Relaxed structures from a DFT study of a free-standing 4.03 nm thick (111) film of Ag (Fm-3m); 17 atomic layers

They can include metastable forms, forms that only their symmetry keeps from distorting, and reference structures, such as a clean host or a free molecule. Many lattices were held, and may come from another functional.

A film (17 Ag atoms), relaxed in PBEsol:
17
Lattice="2.9027 0 0 1.4514 2.5138 0 0 0 52.9" pbc="T T F"
Ag 1.464 0.844 7.947
Ag 0.013 0.006 10.244
Ag 2.914 1.681 12.541
Ag 1.461 0.843 14.85
Ag 0.007 0.005 17.168
Ag 2.907 1.68 19.483
Ag 1.452 0.841 21.803
Ag 2.9 0.003 24.121
Ag 2.897 1.679 26.443
Ag 1.443 0.841 28.764
Ag 2.891 0.005 31.084
Ag 2.889 1.683 33.405
Ag 1.436 0.847 35.72
Ag 2.886 0.011 38.039
Ag 2.886 1.689 40.349
Ag 1.434 0.853 42.645
Ag 2.884 0.016 44.942

A film (17 Ag atoms), relaxed in PBEsol:
17
Lattice="2.9027 0 0 1.4514 2.5138 0 0 0 52.9" pbc="T T F"
Ag 1.451 0.838 7.898
Ag 0 0 10.196
Ag 2.903 1.676 12.496
Ag 1.451 0.838 14.812
Ag 0 0 17.138
Ag 2.903 1.676 19.461
Ag 1.451 0.838 21.789
Ag 0 0 24.117
Ag 2.903 1.676 26.45
Ag 1.451 0.838 28.783
Ag 0 0 31.111
Ag 2.903 1.676 33.439
Ag 1.451 0.838 35.762
Ag 0 0 38.088
Ag 2.903 1.676 40.404
Ag 1.451 0.838 42.704
Ag 0 0 45.002

A film (17 Ag atoms), relaxed in r2SCAN:
17
Lattice="2.9027 0 0 1.4514 2.5138 0 0 0 52.9" pbc="T T F"
Ag 1.451 0.838 7.603
Ag 0 0 9.959
Ag 2.903 1.676 12.309
Ag 1.451 0.838 14.661
Ag 0 0 17.021
Ag 2.903 1.676 19.376
Ag 1.451 0.838 21.737
Ag 0 0 24.09
Ag 2.903 1.676 26.45
Ag 1.451 0.838 28.81
Ag 0 0 31.163
Ag 2.903 1.676 33.524
Ag 1.451 0.838 35.879
Ag 0 0 38.239
Ag 2.903 1.676 40.591
Ag 1.451 0.838 42.941
Ag 0 0 45.297
